Relaxed structures: CuPd(110) on NaF(001) (rock salt structure)

The metal film is strained to fit the substrate, and the learned potential PET-MAD placed it. DFT then relaxed the substrate's upper half and the film's two nearest planes, with the rest of the film rigid.

The substrate's slab alone (24 F and 24 Na atoms), relaxed in r2SCAN+rVV10:
48
Lattice="3.2319 6.4639 0 -6.4639 6.4639 0 0 0 27.0453" pbc="T T F"
Na 0.001 3.228 5.533
F -1.614 4.845 5.5
F 1.618 4.845 5.5
Na -3.231 6.46 5.533
Na 0.001 6.46 5.533
F -4.846 8.077 5.5
F -1.614 8.077 5.5
F 1.618 8.077 5.5
Na -3.231 9.692 5.533
Na 0.001 9.692 5.533
F -1.614 11.309 5.5
Na -3.231 12.924 5.533
F 0 0 7.819
Na -1.616 1.616 7.819
F -3.232 3.232 7.819
F 0 3.232 7.819
Na -4.848 4.848 7.819
Na -1.616 4.848 7.819
Na 1.616 4.848 7.819
F -3.232 6.464 7.819
F 0 6.464 7.819
Na -4.848 8.08 7.819
Na -1.616 8.08 7.819
F -3.232 9.696 7.819
Na 0 0 10.105
F -1.616 1.616 10.105
Na -3.232 3.232 10.105
Na 0 3.232 10.105
F -4.848 4.848 10.105
F -1.616 4.848 10.105
F 1.616 4.848 10.105
Na -3.232 6.464 10.105
Na 0 6.464 10.105
F -4.848 8.08 10.105
F -1.616 8.08 10.105
Na -3.232 9.696 10.105
F 0 0.001 12.426
Na -1.616 1.617 12.388
F -3.232 3.233 12.426
F 0 3.233 12.426
Na -4.848 4.849 12.388
Na -1.616 4.849 12.388
Na 1.616 4.849 12.388
F -3.232 6.465 12.426
F 0 6.465 12.426
Na -4.848 8.081 12.388
Na -1.616 8.081 12.388
F -3.232 9.697 12.426

The strained film alone (20 Cu and 20 Pd atoms), relaxed in r2SCAN+rVV10:
40
Lattice="3.2319 6.4639 0 -6.4639 6.4639 0 0 0 27.0453" pbc="T T F"
Pd -0.855 1.798 14.686
Cu -0.532 4.384 14.668
Pd -2.794 5.676 14.686
Cu 2.054 5.677 14.668
Cu -5.057 6.969 14.668
Pd -0.209 6.969 14.686
Cu -2.471 8.262 14.668
Pd -4.734 9.555 14.686
Cu 0.114 9.555 14.668
Pd -2.148 10.848 14.686
Cu 0.438 2.444 16.785
Pd -1.825 3.736 16.79
Cu -4.087 5.029 16.785
Pd 0.761 5.029 16.79
Cu -1.501 6.322 16.785
Pd -3.764 7.614 16.79
Cu 1.084 7.615 16.785
Pd -1.179 8.907 16.79
Cu -3.441 10.201 16.785
Pd -3.118 12.785 16.79
Pd -0.855 1.797 18.913
Cu -0.532 4.383 18.913
Pd -2.794 5.676 18.913
Cu 2.054 5.676 18.913
Cu -5.056 6.968 18.913
Pd -0.208 6.968 18.913
Cu -2.471 8.261 18.913
Pd -4.733 9.554 18.913
Cu 0.115 9.554 18.913
Pd -2.147 10.847 18.913
Cu 0.438 2.444 21.01
Pd -1.824 3.736 21.01
Cu -4.087 5.029 21.01
Pd 0.761 5.029 21.01
Cu -1.501 6.322 21.01
Pd -3.763 7.615 21.01
Cu 1.084 7.615 21.01
Pd -1.178 8.908 21.01
Cu -3.44 10.2 21.01
Pd -3.117 12.786 21.01
